Relaxed structures from a DFT study of the aqueous cleavage of the Si-C bond of SiF3-CH3 (a cluster model of a low-k organosilicate) by OH⁻; no further explicit waters

They can include metastable forms and fragments. Learned potentials proposed many of the starting structures.

The reactants' complex (1 C, 3 F, 4 H, 1 O and 1 Si atoms, charge -1, singlet), relaxed in B3LYP-D4 in a continuum of water:
10
pbc="F F F"
F -0.576 -1.331 -0.042
Si 0.043 0.142 0.008
F 1.532 -0.035 0.561
F -0.755 0.908 1.162
C -0.029 0.997 -1.591
O 0.024 -1.963 3.294
H 0.409 2.003 -1.501
H 0.533 0.429 -2.349
H -1.076 1.092 -1.92
H -0.105 -2.241 2.377

The products' complex (1 C, 3 F, 4 H, 1 O and 1 Si atoms, charge -1, singlet), relaxed in B3LYP-D4 in a continuum of water:
10
pbc="F F F"
F 0.726 0.724 1.653
Si 0.989 -0.871 1.575
F 1.675 -1.032 0.119
F -0.5 -1.448 1.313
C -0.93 0.824 -1.485
O 1.758 -1.49 2.761
H -0.733 -0.234 -1.71
H 0.023 1.343 -1.307
H -1.451 1.29 -2.334
H -1.558 0.895 -0.584

An intermediate (1 C, 3 F, 4 H, 1 O and 1 Si atoms, charge -1, singlet), relaxed in B3LYP-D4 in a continuum of water:
10
pbc="F F F"
F 1.741 0.22 -0.429
Si 0.009 0.047 -0.586
F 0.302 -1.043 -1.806
F -1.678 -0.113 -0.929
C -0.202 -0.613 1.152
O -0.116 1.678 -0.987
H 0.691 -0.481 1.78
H -1.06 -0.135 1.649
H -0.425 -1.693 1.103
H 0.737 2.133 -0.946
